Relaxed structures: CH on WTe2

In the stack, the two sheets are strained by up to about 3% to share a cell.

The stack (C26H26Te14W7), relaxed in r2SCAN+rVV10:
73
Lattice="9.2395 0 0 4.6197 8.0016 0 0 0 23.3157" pbc="T T F"
Te 3.96 0.762 6.98
Te 9.899 1.905 6.98
Te 6.6 3.048 6.98
Te 3.3 4.192 6.98
Te 9.239 5.334 6.981
Te 5.94 6.477 6.98
Te 11.879 7.621 6.98
W 0 0 8.798
W 5.939 1.143 8.798
W 2.64 2.286 8.798
W 8.58 3.43 8.799
W 5.279 4.572 8.798
W 11.219 5.716 8.799
W 7.92 6.858 8.799
Te 3.959 0.763 10.617
Te 9.9 1.906 10.618
Te 6.599 3.048 10.618
Te 3.3 4.19 10.617
Te 9.24 5.335 10.619
Te 5.94 6.477 10.618
Te 11.879 7.621 10.618
H 4.219 0.375 13.648
H 6.706 0.991 13.644
H 9.193 1.606 13.647
H 2.442 2.222 13.643
H 4.929 2.837 13.644
H 7.418 3.453 13.646
H 9.905 4.068 13.644
H 3.153 4.685 13.647
H 5.64 5.298 13.645
H 8.127 5.915 13.645
H 10.615 6.53 13.644
H 13.104 7.146 13.644
H 6.351 7.762 13.644
C 4.219 0.375 14.754
C 6.706 0.991 14.751
C 9.194 1.606 14.753
C 2.442 2.222 14.751
C 4.93 2.837 14.751
C 7.418 3.453 14.753
C 9.905 4.068 14.751
C 3.153 4.684 14.753
C 5.64 5.299 14.752
C 8.128 5.915 14.752
C 10.615 6.53 14.751
C 13.103 7.146 14.751
C 6.351 7.762 14.751
C 0.31 0.17 15.208
C 2.798 0.786 15.208
C 5.285 1.401 15.209
C 7.773 2.017 15.209
C 10.26 2.632 15.208
C 3.508 3.248 15.208
C 5.996 3.863 15.208
C 8.483 4.479 15.208
C 10.971 5.094 15.208
C 4.219 5.71 15.209
C 6.706 6.325 15.208
C 9.194 6.94 15.209
C 11.682 7.556 15.207
H 0.31 0.17 16.315
H 2.797 0.786 16.315
H 5.285 1.401 16.315
H 7.772 2.016 16.315
H 10.261 2.632 16.315
H 3.508 3.247 16.315
H 5.996 3.863 16.315
H 8.484 4.479 16.315
H 10.971 5.094 16.315
H 4.219 5.71 16.315
H 6.707 6.325 16.314
H 9.194 6.94 16.315
H 11.682 7.556 16.314
